Relaxed structures: Pnma LaInO3(100) on Fd-3m Ge(110)

1 cell of LaInO3(100) on 2 of Ge(110), with [001] along [001]; the film is strained by −1.1% and −2.7% in the plane and +2.0% along its normal. The learned potential PET-MAD placed the film on the substrate, for up to three pairs of terminations. DFT then relaxed up to 6 Å on each side of the interface, with the rest of the substrate held and the rest of the film rigid, and the same atoms of each slab alone.

The strained slab of Pnma LaInO3(100) alone (14 In, 14 La and 42 O atoms), relaxed in r2SCAN+rVV10:
70
Lattice="0 5.658 0 -8.0016 0 0 0 0 33.6" pbc="T T F"
O -4.659 2.025 6.827
O -0.942 2.025 6.827
O -2.801 5.091 7.322
La -6.801 2.83 7.418
In -4.693 0.166 7.779
In -0.908 0.166 7.778
O -6.801 0.445 7.779
La -2.801 2.86 7.952
O -5.258 4.046 8.882
O -0.342 4.046 8.882
O -4.393 1.121 9.648
O -1.209 1.121 9.648
O -2.8 3.574 10.399
La -6.802 5.616 10.352
In -4.784 2.93 10.725
In -0.816 2.929 10.723
O -6.801 2.287 10.925
La -2.801 0.175 11.137
O -5.275 4.645 11.942
O -0.328 4.642 11.944
O -4.334 1.839 12.575
O -1.258 1.832 12.576
La -6.803 3.015 13.404
O -2.804 5.104 13.476
In -4.798 0.092 13.766
In -0.797 0.093 13.765
O -6.794 0.739 14.054
La -2.795 2.829 14.123
O -5.261 4.003 14.953
O -0.338 4.008 14.952
O -4.34 1.179 15.606
O -1.263 1.173 15.605
La -6.794 5.656 16.437
O -2.794 3.568 16.504
In -4.799 2.921 16.794
In -0.798 2.922 16.793
O -6.805 2.273 17.083
La -2.801 0.187 17.153
O -5.261 4.66 17.985
O -0.331 4.668 17.986
O -4.334 1.839 18.635
O -1.258 1.832 18.635
La -6.803 3.015 19.463
O -2.804 5.104 19.535
In -4.798 0.092 19.825
In -0.797 0.093 19.825
O -6.794 0.739 20.114
La -2.795 2.829 20.182
O -5.261 4.003 21.012
O -0.338 4.008 21.011
O -4.34 1.179 21.665
O -1.263 1.173 21.665
La -6.8 0.003 22.453
O -2.8 3.542 22.637
In -4.817 2.905 22.869
In -0.786 2.905 22.87
O -6.802 2.264 23.194
La -2.802 0.219 23.255
O -5.212 4.715 23.941
O -0.388 4.717 23.937
O -4.338 1.8 24.725
O -1.268 1.797 24.722
La -6.8 2.986 25.646
In -4.912 0.012 25.815
In -0.691 0.012 25.812
O -2.802 5.354 25.765
La -2.802 3.022 26.195
O -6.803 0.756 26.257
O -4.95 3.823 26.788
O -0.654 3.82 26.781
